Relaxed structures from a DFT study of the Al-terminated θ-CuAl2(110) / 8.2 N atoms per nm² / Al2-terminated θ-CuAl2(110) junction

They can include metastable forms and reference structures, such as a clean host or a free molecule. Learned potentials proposed many of the starting structures, and made any amorphous part.

The stack (Al72Cu39N5), relaxed in r2SCAN under constraints:
116
Lattice="8.3567 0 0 -4.0468 7.3115 0 0 0 39" pbc="T T F"
Al 3.536 1.273 6.5
Al -0.599 3.71 6.5
Al 3.624 6.147 6.5
Cu 1.425 0.054 7.27
Cu -0.642 1.273 7.27
Cu 5.647 2.492 7.27
Cu 3.58 3.71 7.27
Cu 1.513 4.929 7.27
Cu -0.555 6.147 7.27
Al 5.603 0.054 8.041
Al 1.469 2.492 8.041
Al -2.666 4.929 8.041
Al 0 0 9.392
Al 2.85 0.109 9.392
Al 4.222 2.437 9.392
Al -1.285 2.546 9.392
Al 0.088 4.874 9.392
Al 2.937 4.983 9.392
Al 5.603 0.054 10.744
Al 1.469 2.492 10.744
Al -2.666 4.929 10.744
Cu 1.417 0.048 11.524
Cu -0.639 1.268 11.502
Cu 5.638 2.474 11.52
Cu 3.591 3.724 11.53
Cu 1.519 4.937 11.495
Cu -0.568 6.145 11.509
Al -0.597 3.706 12.127
Al 3.525 1.258 12.216
Al 3.621 6.172 12.26
Al 6.318 1.206 13.649
Al 2.105 3.588 13.56
Al 5.041 3.771 13.616
Al 0.847 6.21 13.591
Al 0.747 1.25 13.692
Al -1.932 6.146 13.703
Al -0.603 3.702 14.736
Al 3.555 1.194 14.879
Al 3.656 6.232 14.935
Cu 3.56 3.683 15.601
Cu 1.562 4.971 15.58
Cu 5.603 2.435 15.757
Cu 1.507 0.103 15.939
Cu -0.637 1.268 15.938
Cu -0.509 6.09 16.023
Al 5.62 4.929 16.28
Al 1.484 2.586 16.426
Al 5.658 0.01 16.576
Cu -0.834 3.547 17.13
Al 3.44 1.285 17.709
Al 1.05 4.873 17.92
Al 4.09 6.579 17.892
Cu 3.479 3.943 18.079
Cu 6.003 1.869 18.201
Al 5.777 4.25 18.829
Al 0.154 2.108 18.853
N 0.447 0.318 19.317
Al 5.142 0.025 19.572
N 3.41 0.832 19.586
N 0.953 5.49 19.637
Al 3.854 2.528 20.344
Al 2.621 4.907 20.329
N -2.02 5.256 20.276
Al -2.047 7.147 20.253
N -0.101 2.9 20.518
Al 6.509 2.185 20.759
Al -0.283 4.747 20.777
Al 3.712 7.147 20.877
Al 5.359 5.007 21.936
Al 0.922 2.539 22.08
Al 5.256 0.094 22.443
Cu 3.107 3.718 22.512
Cu 1.062 0.107 22.726
Cu 5.207 2.593 22.735
Cu 1.088 4.948 22.911
Cu -0.91 6.236 22.911
Cu 7.313 1.266 23.001
Al 3.077 1.388 23.549
Al 3.286 6.08 23.623
Al -1.069 3.781 23.674
Al 1.793 3.687 24.935
Al 4.583 3.774 24.89
Al -2.389 6.113 24.935
Al 5.881 1.278 24.988
Al 0.439 1.352 24.96
Al 0.505 6.228 25.01
Al 3.159 1.313 26.274
Al -0.97 3.742 26.337
Al 3.263 6.168 26.312
Cu 1.059 0.081 27.051
Cu 7.348 1.3 27.051
Cu 5.281 2.518 27.051
Cu 3.214 3.737 27.051
Cu 1.146 4.955 27.051
Cu -0.921 6.174 27.051
Al 5.237 0.081 27.821
Al 1.102 2.518 27.821
Al 5.325 4.955 27.821
Al 7.99 0.027 29.173
Al 2.483 0.135 29.173
Al 3.856 2.464 29.173
Al 6.706 2.573 29.173
Al -0.279 4.901 29.173
Al 2.571 5.01 29.173
Al 5.237 0.081 30.524
Al 1.102 2.518 30.524
Al 5.325 4.955 30.524
Cu 1.059 0.081 31.294
Cu 7.348 1.3 31.294
Cu 5.281 2.518 31.294
Cu 3.214 3.737 31.294
Cu 1.146 4.955 31.294
Cu -0.921 6.174 31.294
Al 3.17 1.3 32.065
Al -0.965 3.737 32.065
Al 3.257 6.174 32.065

The stack (Al68Cu37N5), relaxed in r2SCAN under constraints:
110
Lattice="8.3567 0 0 -4.0468 7.3115 0 0 0 39" pbc="T T F"
Al 3.536 1.273 6.5
Al -0.599 3.71 6.5
Al 3.624 6.147 6.5
Cu 1.425 0.054 7.27
Cu -0.642 1.273 7.27
Cu 5.647 2.492 7.27
Cu 3.58 3.71 7.27
Cu 1.513 4.929 7.27
Cu -0.555 6.147 7.27
Al 5.603 0.054 8.041
Al 1.469 2.492 8.041
Al -2.666 4.929 8.041
Al 0 0 9.392
Al 2.85 0.109 9.392
Al 4.222 2.437 9.392
Al -1.285 2.546 9.392
Al 0.088 4.874 9.392
Al 2.937 4.983 9.392
Al 5.603 0.054 10.744
Al 1.469 2.492 10.744
Al -2.666 4.929 10.744
Cu 1.419 0.049 11.498
Cu -0.645 1.273 11.492
Cu 5.656 2.49 11.496
Cu 3.575 3.708 11.489
Cu 1.503 4.938 11.485
Cu -0.558 6.143 11.508
Al 3.547 1.261 12.243
Al -0.597 3.718 12.32
Al 3.607 6.15 12.259
Al 5.05 3.79 13.55
Al 6.261 1.213 13.616
Al 0.748 1.311 13.595
Al 2.082 3.674 13.561
Al -1.942 6.14 13.638
Al 0.829 6.183 13.658
Al 3.581 1.207 14.964
Al 3.557 6.193 14.952
Al -0.686 3.788 15.14
Cu 3.564 3.71 15.497
Cu 1.389 0.089 15.695
Cu -0.661 1.329 15.7
Cu 5.591 2.5 15.773
Cu 1.471 4.936 15.778
Cu -0.643 6.184 16.003
Al 1.592 2.52 16.416
Al 5.653 0.003 16.539
Al 5.459 5.023 16.512
Al 4.159 2.956 17.972
Al 7.215 1.708 18.091
N 2.442 2.226 18.15
Al 0.357 5.081 18.077
Al 2.142 0.316 18.151
N 4.81 4.748 18.303
N -0.418 3.402 18.526
N 0.351 0.597 18.99
N 5.527 2.162 19.121
Al 3.798 6.141 19.126
Al 5.201 0.238 19.29
Al -2.017 4.113 19.299
Al 1.061 2.568 19.38
Cu -0.83 6.345 20.153
Al 1.327 5.049 20.782
Al 1.039 0.25 20.865
Al 5.35 2.439 21.075
Cu 5.461 5.061 21.522
Cu 3.348 6.236 21.613
Cu 3.193 1.28 21.669
Cu -0.889 3.82 21.687
Cu 5.267 0.068 21.766
Cu 1.21 2.639 21.754
Al 3.35 3.792 22.338
Al 7.428 1.36 22.457
Al -0.842 6.194 22.644
Al 1.79 1.308 23.812
Al 4.654 1.403 23.807
Al 6.029 3.785 23.789
Al 0.52 3.861 23.82
Al 1.935 6.171 23.802
Al 4.736 6.256 23.762
Al 7.408 1.368 25.145
Al 3.275 3.815 25.1
Al -0.863 6.239 25.293
Cu 5.293 0.152 25.913
Cu 3.226 1.37 25.913
Cu 1.159 2.589 25.913
Cu -0.908 3.808 25.913
Cu 5.381 5.026 25.913
Cu 3.314 6.245 25.913
Al 1.115 0.152 26.683
Al 5.337 2.589 26.683
Al 1.203 5.026 26.683
Al 3.869 0.098 28.035
Al 6.718 0.206 28.035
Al -0.266 2.535 28.035
Al 2.584 2.643 28.035
Al 3.956 4.972 28.035
Al -1.551 5.081 28.035
Al 1.115 0.152 29.386
Al 5.337 2.589 29.386
Al 1.203 5.026 29.386
Cu 5.293 0.152 30.157
Cu 3.226 1.37 30.157
Cu 1.159 2.589 30.157
Cu -0.908 3.808 30.157
Cu 5.381 5.026 30.157
Cu 3.314 6.245 30.157
Al 7.404 1.37 30.927
Al 3.27 3.808 30.927
Al -0.865 6.245 30.927

The stack (Al70Cu38N5), relaxed in r2SCAN under constraints:
113
Lattice="8.3567 0 0 -4.0468 7.3115 0 0 0 39" pbc="T T F"
Al 3.536 1.273 6.5
Al -0.599 3.71 6.5
Al 3.624 6.147 6.5
Cu 1.425 0.054 7.27
Cu -0.642 1.273 7.27
Cu 5.647 2.492 7.27
Cu 3.58 3.71 7.27
Cu 1.513 4.929 7.27
Cu -0.555 6.147 7.27
Al 5.603 0.054 8.041
Al 1.469 2.492 8.041
Al -2.666 4.929 8.041
Al 0 0 9.392
Al 2.85 0.109 9.392
Al 4.222 2.437 9.392
Al -1.285 2.546 9.392
Al 0.088 4.874 9.392
Al 2.937 4.983 9.392
Al 5.603 0.054 10.744
Al 1.469 2.492 10.744
Al -2.666 4.929 10.744
Cu 1.426 0.052 11.494
Cu -0.655 1.274 11.487
Cu 5.643 2.497 11.488
Cu 3.582 3.707 11.516
Cu 1.513 4.932 11.509
Cu -0.552 6.152 11.495
Al -0.611 3.723 12.245
Al 3.556 1.263 12.28
Al 3.625 6.142 12.258
Al 0.781 1.371 13.502
Al 6.244 1.213 13.576
Al 2.191 3.722 13.605
Al 4.992 3.75 13.642
Al -1.966 6.06 13.572
Al 0.849 6.175 13.639
Al -0.655 3.759 14.918
Al 3.545 6.109 14.946
Al 3.677 1.231 14.989
Cu 1.428 0.062 15.544
Cu 7.69 1.199 15.579
Cu 5.696 2.528 15.781
Cu 1.45 4.919 15.85
Cu -0.545 6.178 15.83
Al 1.463 2.464 15.925
Cu 3.584 3.696 15.857
Al -2.71 4.99 16.339
Al 5.625 0.042 16.717
Cu 4.35 6.865 17.584
Al 2.393 0.085 17.786
Al 7.299 1.877 17.765
Al 2.805 4.989 17.926
Al 4.509 2.661 18.027
Al 0.029 4.982 18.041
N 5.589 0.958 18.497
N 2.906 1.708 18.603
N -0.176 3.214 18.703
N -0.855 6.235 19.234
Al 1.574 2.773 19.427
N 5.316 3.705 19.438
Al 2.874 7.178 19.506
Al -2.828 5.635 19.572
Al 4.074 0.68 19.676
Al -1.376 3.198 20.17
Cu 2.204 4.918 20.472
Al 4.293 3.54 21.096
Al -0.101 5.915 21.144
Al 0.004 1.15 21.43
Cu 4.265 5.998 21.8
Cu 2.118 2.426 21.87
Cu 2.111 7.145 21.882
Cu 4.136 1.115 22.008
Cu 0.076 3.643 22.062
Cu -2.043 4.782 22.117
Al -1.994 7.236 22.743
Al 6.206 2.323 22.817
Al 2.199 4.793 22.937
Al 3.58 7.262 24.031
Al 0.649 2.318 24.101
Al 3.474 2.397 24.082
Al 4.856 4.755 24.111
Al 0.756 7.214 24.101
Al -0.623 4.887 24.17
Al -2.051 7.262 25.432
Al 6.236 2.384 25.479
Al 2.096 4.827 25.57
Cu 4.12 1.167 26.211
Cu 2.053 2.385 26.211
Cu -0.014 3.604 26.211
Cu -2.082 4.823 26.211
Cu 4.208 6.041 26.211
Cu 2.141 7.26 26.211
Al -0.058 1.167 26.982
Al 4.164 3.604 26.982
Al 0.03 6.041 26.982
Al 2.695 1.112 28.333
Al 5.545 1.221 28.333
Al -1.439 3.55 28.333
Al 1.411 3.658 28.333
Al 2.783 5.987 28.333
Al -2.724 6.095 28.333
Al -0.058 1.167 29.685
Al 4.164 3.604 29.685
Al 0.03 6.041 29.685
Cu 4.12 1.167 30.455
Cu 2.053 2.385 30.455
Cu -0.014 3.604 30.455
Cu -2.082 4.823 30.455
Cu 4.208 6.041 30.455
Cu 2.141 7.26 30.455
Al 6.231 2.385 31.225
Al 2.097 4.823 31.225
Al -2.038 7.26 31.225

The stack (Al70Cu38N5), relaxed in r2SCAN under constraints:
113
Lattice="8.3567 0 0 -4.0468 7.3115 0 0 0 39" pbc="T T F"
Al 3.536 1.273 6.5
Al -0.599 3.71 6.5
Al 3.624 6.147 6.5
Cu 1.425 0.054 7.27
Cu -0.642 1.273 7.27
Cu 5.647 2.492 7.27
Cu 3.58 3.71 7.27
Cu 1.513 4.929 7.27
Cu -0.555 6.147 7.27
Al 5.603 0.054 8.041
Al 1.469 2.492 8.041
Al -2.666 4.929 8.041
Al 0 0 9.392
Al 2.85 0.109 9.392
Al 4.222 2.437 9.392
Al -1.285 2.546 9.392
Al 0.088 4.874 9.392
Al 2.937 4.983 9.392
Al 5.603 0.054 10.744
Al 1.469 2.492 10.744
Al -2.666 4.929 10.744
Cu 1.431 0.071 11.509
Cu -0.635 1.294 11.503
Cu 5.655 2.506 11.523
Cu 3.579 3.71 11.513
Cu 1.496 4.899 11.493
Cu -0.561 6.132 11.505
Al 3.625 6.154 12.09
Al 3.54 1.275 12.171
Al -0.606 3.706 12.345
Al 0.858 6.178 13.541
Al 6.339 1.3 13.613
Al 2.14 3.67 13.638
Al 5.006 3.748 13.646
Al -1.968 6.135 13.604
Al 0.754 1.305 13.671
Al 3.675 6.149 14.634
Al 3.374 1.414 14.801
Al -0.511 3.605 15.084
Cu -0.566 6.185 15.71
Al 5.511 0.085 15.804
Cu 3.561 3.756 15.82
Cu 1.498 4.928 15.753
Cu 1.451 0.112 15.902
Cu 7.7 1.178 15.935
Cu 5.655 2.544 15.942
Al -2.608 4.989 16.131
Al 1.477 2.481 16.801
Al 3.381 6.103 17.199
Cu 3.811 1.322 17.272
Al 6.247 1.211 18.13
Al 1.056 4.843 18.149
Al 4.611 3.875 18.153
Al -1.767 6.773 18.244
N 1.391 3.013 18.647
N 2.232 6.573 18.783
N -0.459 5.547 19.034
Al 3.033 2.245 19.448
N 0.968 0.022 19.546
N 6.986 2.213 19.51
Al -1.533 4.144 19.689
Al 0.429 1.873 19.79
Al 3.763 6.217 19.892
Al 0.644 6.803 19.951
Cu 4.342 3.916 20.592
Al 6.189 2.105 21.275
Al -2.269 7.088 21.302
Al 2.033 4.598 21.715
Cu 3.987 0.989 21.755
Cu 1.918 2.173 21.966
Cu -0.109 3.407 22.11
Cu -2.17 4.608 22.074
Cu 2.009 7.049 22.071
Cu 4.105 5.817 22.26
Al -0.166 5.895 22.796
Al -0.193 0.971 22.869
Al 4.127 3.298 23.005
Al 2.623 0.948 24.13
Al 5.398 0.969 24.167
Al -1.552 3.311 24.193
Al 1.304 3.4 24.209
Al 2.636 5.767 24.248
Al -2.783 5.909 24.227
Al -0.171 0.949 25.546
Al -0.092 5.831 25.532
Al 4.048 3.37 25.625
Cu 4.005 0.944 26.296
Cu 1.938 2.162 26.296
Cu -0.129 3.381 26.296
Cu -2.196 4.6 26.296
Cu 4.093 5.818 26.296
Cu 2.026 7.037 26.296
Al 6.116 2.162 27.067
Al 1.982 4.6 27.067
Al -2.153 7.037 27.067
Al 0.513 2.108 28.418
Al 3.363 2.217 28.418
Al 4.735 4.545 28.418
Al -0.772 4.654 28.418
Al 0.601 6.982 28.418
Al 3.451 7.091 28.418
Al 6.116 2.162 29.77
Al 1.982 4.6 29.77
Al -2.153 7.037 29.77
Cu 4.005 0.944 30.54
Cu 1.938 2.162 30.54
Cu -0.129 3.381 30.54
Cu -2.196 4.6 30.54
Cu 4.093 5.818 30.54
Cu 2.026 7.037 30.54
Al -0.173 0.944 31.31
Al 4.049 3.381 31.31
Al -0.085 5.818 31.31

The stack (Al66Cu36N5), relaxed in r2SCAN under constraints:
107
Lattice="8.3567 0 0 -4.0468 7.3115 0 0 0 39" pbc="T T F"
Al 3.536 1.273 6.5
Al -0.599 3.71 6.5
Al 3.624 6.147 6.5
Cu 1.425 0.054 7.27
Cu -0.642 1.273 7.27
Cu 5.647 2.492 7.27
Cu 3.58 3.71 7.27
Cu 1.513 4.929 7.27
Cu -0.555 6.147 7.27
Al 5.603 0.054 8.041
Al 1.469 2.492 8.041
Al -2.666 4.929 8.041
Al 0 0 9.392
Al 2.85 0.109 9.392
Al 4.222 2.437 9.392
Al -1.285 2.546 9.392
Al 0.088 4.874 9.392
Al 2.937 4.983 9.392
Al 5.603 0.054 10.744
Al 1.469 2.492 10.744
Al -2.666 4.929 10.744
Cu 1.427 0.05 11.504
Cu -0.635 1.277 11.498
Cu 5.645 2.488 11.502
Cu 3.571 3.708 11.505
Cu 1.512 4.923 11.511
Cu -0.54 6.153 11.496
Al 3.538 1.271 12.22
Al -0.594 3.71 12.228
Al 3.622 6.143 12.223
Al 6.326 1.158 13.581
Al 0.792 1.372 13.601
Al 4.969 3.796 13.587
Al -1.916 6.047 13.589
Al 0.867 6.167 13.648
Al 2.18 3.694 13.675
Al 3.574 1.259 14.902
Al -0.483 3.712 14.942
Al 3.697 6.128 14.941
Cu 5.726 2.531 15.521
Cu 1.486 0.029 15.556
Cu -0.595 1.245 15.803
Cu 3.596 3.627 15.827
Cu 1.652 5.047 15.82
Cu -0.542 6.08 15.849
Al 5.617 0.165 16.443
Al 1.561 2.434 16.683
Al -2.672 4.914 16.686
Al 0.291 0.274 18.094
N 4.941 0.827 18.09
N 1.945 1.164 18.093
Al -0.984 2.429 18.086
Al 4.487 2.64 18.091
N 0.633 3.319 18.088
N 6.073 3.652 18.093
Al 3.065 4.924 18.09
Al 0.39 5.09 18.093
N 4.708 5.804 18.09
Al -0.778 7.286 18.087
Al 1.56 2.439 19.497
Al -2.671 4.918 19.496
Al 5.616 0.168 19.739
Cu -0.541 6.083 20.332
Cu -0.596 1.249 20.377
Cu 3.594 3.63 20.355
Cu 1.653 5.05 20.362
Cu 1.488 0.036 20.623
Cu 5.726 2.535 20.657
Al -0.481 3.715 21.24
Al 3.698 6.133 21.239
Al 3.575 1.263 21.282
Al 2.182 3.703 22.511
Al 0.864 6.171 22.534
Al 6.323 1.163 22.598
Al 0.792 1.381 22.578
Al 4.969 3.802 22.589
Al -1.921 6.054 22.589
Al 3.537 1.281 23.966
Al -0.591 3.719 23.956
Al 3.62 6.153 23.959
Cu 1.425 0.064 24.676
Cu -0.642 1.283 24.676
Cu 5.647 2.501 24.676
Cu 3.58 3.72 24.676
Cu 1.513 4.938 24.676
Cu -0.555 6.157 24.676
Al 5.603 0.064 25.446
Al 1.469 2.501 25.446
Al -2.666 4.938 25.446
Al 0 0.01 26.797
Al 2.85 0.118 26.797
Al 4.222 2.447 26.797
Al -1.285 2.556 26.797
Al 0.088 4.884 26.797
Al 2.938 4.993 26.797
Al 5.603 0.064 28.149
Al 1.469 2.501 28.149
Al -2.666 4.938 28.149
Cu 1.425 0.064 28.919
Cu -0.642 1.283 28.919
Cu 5.647 2.501 28.919
Cu 3.58 3.72 28.919
Cu 1.513 4.938 28.919
Cu -0.555 6.157 28.919
Al 3.536 1.283 29.69
Al -0.598 3.72 29.69
Al 3.624 6.157 29.69

One of the parted halves (Al37Cu19N5), relaxed in r2SCAN with the first 27 atoms held:
61
Lattice="8.3567 0 0 -4.0468 7.3115 0 0 0 39" pbc="T T F"
Cu 5.866 0.225 25.97
Cu 3.798 1.443 25.97
Cu 1.731 2.662 25.97
Cu -0.336 3.88 25.97
Cu -2.403 5.099 25.97
Cu 3.886 6.317 25.97
Al 1.687 0.225 26.741
Al 5.909 2.662 26.741
Al 1.775 5.099 26.741
Al 4.441 0.17 28.092
Al 7.29 0.279 28.092
Al 0.306 2.607 28.092
Al 3.156 2.716 28.092
Al 4.529 5.045 28.092
Al -0.979 5.153 28.092
Al 1.687 0.225 29.443
Al 5.909 2.662 29.443
Al 1.775 5.099 29.443
Cu 5.866 0.225 30.214
Cu 3.798 1.443 30.214
Cu 1.731 2.662 30.214
Cu -0.336 3.88 30.214
Cu -2.403 5.099 30.214
Cu 3.886 6.317 30.214
Al -0.38 1.443 30.984
Al 3.842 3.88 30.984
Al -0.292 6.317 30.984
N 6.354 0.323 18.306
Al 7.245 1.847 18.342
N 3.65 1.914 18.305
Al 4.549 3.433 18.344
N 0.516 2.557 18.4
N 4.382 5.2 18.404
Al 4.658 0.533 18.96
Al 2.041 1.95 19.132
N 6.288 3.304 19.071
Al 3.123 6.25 19.138
Al -0.098 3.947 19.423
Al -2.458 5.335 19.422
Cu -0.377 6.169 20.335
Al 5.975 2.772 20.997
Al 1.675 0.214 21.21
Al 1.772 5.085 21.219
Cu 5.849 0.259 21.569
Cu 3.835 1.445 21.568
Cu 1.739 2.655 21.644
Cu 3.877 6.321 21.645
Cu -0.317 3.924 21.884
Cu -2.373 5.136 21.884
Al -0.432 1.467 22.438
Al 3.889 3.845 22.438
Al -0.254 6.386 22.766
Al 2.408 1.441 23.819
Al 5.195 1.45 23.839
Al 2.49 6.319 23.819
Al -1.77 3.811 23.913
Al 1.136 3.952 23.887
Al -3.054 6.421 23.886
Al -0.384 1.437 25.155
Al 3.839 3.874 25.154
Al -0.288 6.326 25.35

One of the parted halves (Al38Cu19N5), relaxed in r2SCAN with the first 27 atoms held:
62
Lattice="8.3567 0 0 -4.0468 7.3115 0 0 0 39" pbc="T T F"
Cu 5.866 0.225 25.97
Cu 3.798 1.443 25.97
Cu 1.731 2.662 25.97
Cu -0.336 3.88 25.97
Cu -2.403 5.099 25.97
Cu 3.886 6.317 25.97
Al 1.687 0.225 26.741
Al 5.909 2.662 26.741
Al 1.775 5.099 26.741
Al 4.441 0.17 28.092
Al 7.29 0.279 28.092
Al 0.306 2.607 28.092
Al 3.156 2.716 28.092
Al 4.529 5.045 28.092
Al -0.979 5.153 28.092
Al 1.687 0.225 29.443
Al 5.909 2.662 29.443
Al 1.775 5.099 29.443
Cu 5.866 0.225 30.214
Cu 3.798 1.443 30.214
Cu 1.731 2.662 30.214
Cu -0.336 3.88 30.214
Cu -2.403 5.099 30.214
Cu 3.886 6.317 30.214
Al -0.38 1.443 30.984
Al 3.842 3.88 30.984
Al -0.292 6.317 30.984
Al -3.031 5.578 17.337
Al 5.165 2.94 18.048
Al 2.554 0.211 18.193
N 3.739 1.721 18.249
Al 2 5.759 18.197
N 3.805 6.35 18.203
Al 7.859 0.729 18.998
N 6.393 1.855 19.005
N 1.239 1.181 19.171
Al 4.904 0.658 19.348
N 2.39 4.341 19.323
Al 2.481 2.531 19.448
Al 4.154 5.058 19.674
Cu -0.446 6.14 20.241
Al 6.105 2.677 20.789
Al 1.609 0.337 20.923
Al 1.735 5.003 21.027
Cu -2.428 5.123 21.486
Cu 3.811 1.515 21.631
Cu 5.789 0.178 21.714
Cu 3.865 6.393 21.717
Cu -0.348 3.93 21.788
Cu 1.75 2.667 21.97
Al -0.431 1.482 22.502
Al 3.907 3.91 22.499
Al -0.366 6.347 22.658
Al 5.205 1.488 23.826
Al -1.788 3.849 23.837
Al -3.089 6.317 23.824
Al 2.389 1.316 23.901
Al 1.064 3.988 23.915
Al 2.487 6.308 23.851
Al -0.391 1.441 25.217
Al 3.846 3.887 25.22
Al -0.297 6.318 25.319

One of the parted halves (Al38Cu18N5), relaxed in r2SCAN with the first 21 atoms held:
61
Lattice="8.3567 0 0 -4.0468 7.3115 0 0 0 39" pbc="T T F"
Al 3.536 1.273 6.5
Al -0.599 3.71 6.5
Al 3.624 6.147 6.5
Cu 1.425 0.054 7.27
Cu -0.642 1.273 7.27
Cu 5.647 2.492 7.27
Cu 3.58 3.71 7.27
Cu 1.513 4.929 7.27
Cu -0.555 6.147 7.27
Al 5.603 0.054 8.041
Al 1.469 2.492 8.041
Al -2.666 4.929 8.041
Al 0 0 9.392
Al 2.85 0.109 9.392
Al 4.222 2.437 9.392
Al -1.285 2.546 9.392
Al 0.088 4.874 9.392
Al 2.937 4.983 9.392
Al 5.603 0.054 10.744
Al 1.469 2.492 10.744
Al -2.666 4.929 10.744
Cu 1.432 0.042 11.492
Cu -0.638 1.281 11.49
Cu 5.65 2.504 11.502
Cu 3.579 3.707 11.486
Cu 1.508 4.933 11.482
Cu -0.553 6.153 11.509
Al 3.615 6.141 12.242
Al 3.536 1.27 12.317
Al -0.59 3.725 12.307
Al 6.228 1.167 13.532
Al 0.845 1.316 13.551
Al 2.158 3.695 13.578
Al 5.023 3.79 13.602
Al -1.93 6.132 13.67
Al 0.832 6.133 13.664
Al 3.665 6.116 14.934
Al -0.657 3.823 15.075
Al 3.552 1.213 15.229
Cu -0.645 1.292 15.47
Cu 3.558 3.657 15.647
Cu 5.68 2.447 15.696
Cu 1.426 0.063 15.787
Cu 1.551 4.924 15.811
Cu -0.543 6.162 15.954
Al 1.328 2.538 16.35
Al 5.585 4.971 16.515
Al 1.724 7.272 16.506
Al 7.516 1.518 17.945
Al 4.495 2.606 17.896
Al 3.105 5.276 18.099
Al 2.311 1.016 18.234
N 2.786 7.105 18.217
N 0.838 2.248 18.259
N 4.831 4.542 18.274
Al 0.996 3.989 18.911
N 6.093 2.219 19.049
Al -2.087 4.002 19.259
Al 5.647 0.473 19.477
N -0.519 4.736 19.631
Al -0.61 6.542 19.642

One of the parted halves (Al30Cu19), relaxed in r2SCAN with the first 27 atoms held:
49
Lattice="8.3567 0 0 -4.0468 7.3115 0 0 0 39" pbc="T T F"
Cu 5.866 0.225 25.97
Cu 3.798 1.443 25.97
Cu 1.731 2.662 25.97
Cu -0.336 3.88 25.97
Cu -2.403 5.099 25.97
Cu 3.886 6.317 25.97
Al 1.687 0.225 26.741
Al 5.909 2.662 26.741
Al 1.775 5.099 26.741
Al 4.441 0.17 28.092
Al 7.29 0.279 28.092
Al 0.306 2.607 28.092
Al 3.156 2.716 28.092
Al 4.529 5.045 28.092
Al -0.979 5.153 28.092
Al 1.687 0.225 29.443
Al 5.909 2.662 29.443
Al 1.775 5.099 29.443
Cu 5.866 0.225 30.214
Cu 3.798 1.443 30.214
Cu 1.731 2.662 30.214
Cu -0.336 3.88 30.214
Cu -2.403 5.099 30.214
Cu 3.886 6.317 30.214
Al -0.38 1.443 30.984
Al 3.842 3.88 30.984
Al -0.292 6.317 30.984
Cu -0.295 6.313 20.576
Al 1.69 0.229 21.227
Al 1.776 5.104 21.227
Al 5.912 2.666 21.29
Cu 5.835 0.204 21.716
Cu 3.794 1.407 21.717
Cu -0.329 3.925 21.72
Cu -2.368 5.127 21.717
Cu 1.735 2.667 21.773
Cu 3.888 6.321 21.77
Al -0.38 1.448 22.428
Al 3.845 3.885 22.429
Al -0.29 6.325 22.867
Al 2.391 1.418 23.869
Al 5.217 1.489 23.862
Al -1.752 3.841 23.861
Al 1.073 3.915 23.871
Al -3.057 6.348 23.87
Al 2.477 6.295 23.868
Al -0.378 1.442 25.177
Al 3.84 3.881 25.178
Al -0.292 6.317 25.417

One of the parted halves (Al31Cu18), relaxed in r2SCAN with the first 21 atoms held:
49
Lattice="8.3567 0 0 -4.0468 7.3115 0 0 0 39" pbc="T T F"
Al 3.536 1.273 6.5
Al -0.599 3.71 6.5
Al 3.624 6.147 6.5
Cu 1.425 0.054 7.27
Cu -0.642 1.273 7.27
Cu 5.647 2.492 7.27
Cu 3.58 3.71 7.27
Cu 1.513 4.929 7.27
Cu -0.555 6.147 7.27
Al 5.603 0.054 8.041
Al 1.469 2.492 8.041
Al -2.666 4.929 8.041
Al 0 0 9.392
Al 2.85 0.109 9.392
Al 4.222 2.437 9.392
Al -1.285 2.546 9.392
Al 0.088 4.874 9.392
Al 2.937 4.983 9.392
Al 5.603 0.054 10.744
Al 1.469 2.492 10.744
Al -2.666 4.929 10.744
Cu 1.407 0.033 11.498
Cu -0.642 1.273 11.491
Cu 5.665 2.513 11.498
Cu 3.59 3.736 11.498
Cu 1.512 4.929 11.491
Cu -0.565 6.121 11.498
Al 3.536 1.273 12.093
Al -0.58 3.699 12.302
Al 3.605 6.158 12.302
Al 6.298 1.238 13.593
Al 0.776 1.31 13.593
Al 2.168 3.673 13.593
Al 4.995 3.749 13.619
Al -1.969 6.112 13.621
Al 0.858 6.188 13.592
Al 3.537 1.275 14.648
Al -0.611 3.721 15.044
Al 3.638 6.142 15.043
Cu -0.641 1.276 15.679
Cu 1.514 4.932 15.678
Cu 1.473 0.109 15.778
Cu 5.601 2.442 15.777
Cu 3.558 3.647 15.776
Cu -0.531 6.217 15.777
Al -2.665 4.932 16.141
Al 5.651 0.03 16.279
Al 1.422 2.523 16.281
Al 3.537 1.277 17.239

One of the parted halves (Al37Cu19N5), relaxed in r2SCAN with the first 27 atoms held:
61
Lattice="8.3567 0 0 -4.0468 7.3115 0 0 0 39" pbc="T T F"
Cu 5.866 0.225 25.97
Cu 3.798 1.443 25.97
Cu 1.731 2.662 25.97
Cu -0.336 3.88 25.97
Cu -2.403 5.099 25.97
Cu 3.886 6.317 25.97
Al 1.687 0.225 26.741
Al 5.909 2.662 26.741
Al 1.775 5.099 26.741
Al 4.441 0.17 28.092
Al 7.29 0.279 28.092
Al 0.306 2.607 28.092
Al 3.156 2.716 28.092
Al 4.529 5.045 28.092
Al -0.979 5.153 28.092
Al 1.687 0.225 29.443
Al 5.909 2.662 29.443
Al 1.775 5.099 29.443
Cu 5.866 0.225 30.214
Cu 3.798 1.443 30.214
Cu 1.731 2.662 30.214
Cu -0.336 3.88 30.214
Cu -2.403 5.099 30.214
Cu 3.886 6.317 30.214
Al -0.38 1.443 30.984
Al 3.842 3.88 30.984
Al -0.292 6.317 30.984
N 0.104 3.211 18.239
N 5.468 4.359 18.251
N 3.125 2.217 18.43
Al 3.724 3.925 18.488
Al 1.328 1.901 18.574
Al 6.675 3.014 18.62
Al 0.671 4.874 18.729
N 0.704 0.189 19.045
N 2.513 5.251 18.965
Al -2.313 5.908 18.984
Al 4.417 1.17 19.274
Al 3.166 7.031 19.436
Cu -0.343 6.335 20.336
Al 1.514 0.295 20.972
Al 1.988 5.041 20.98
Al 5.908 2.646 21.259
Cu 5.865 0.141 21.629
Cu -0.27 3.951 21.565
Cu 3.773 1.337 21.71
Cu -2.346 5.188 21.682
Cu 1.744 2.646 21.771
Cu 3.896 6.316 21.882
Al -0.377 1.48 22.486
Al 3.859 3.854 22.486
Al -0.238 6.276 22.751
Al 5.239 1.459 23.823
Al -1.745 3.864 23.805
Al 2.418 1.397 23.868
Al 1.057 3.89 23.851
Al 2.445 6.258 23.895
Al -3.025 6.377 23.895
Al -0.38 1.445 25.192
Al 3.835 3.886 25.183
Al -0.291 6.316 25.367
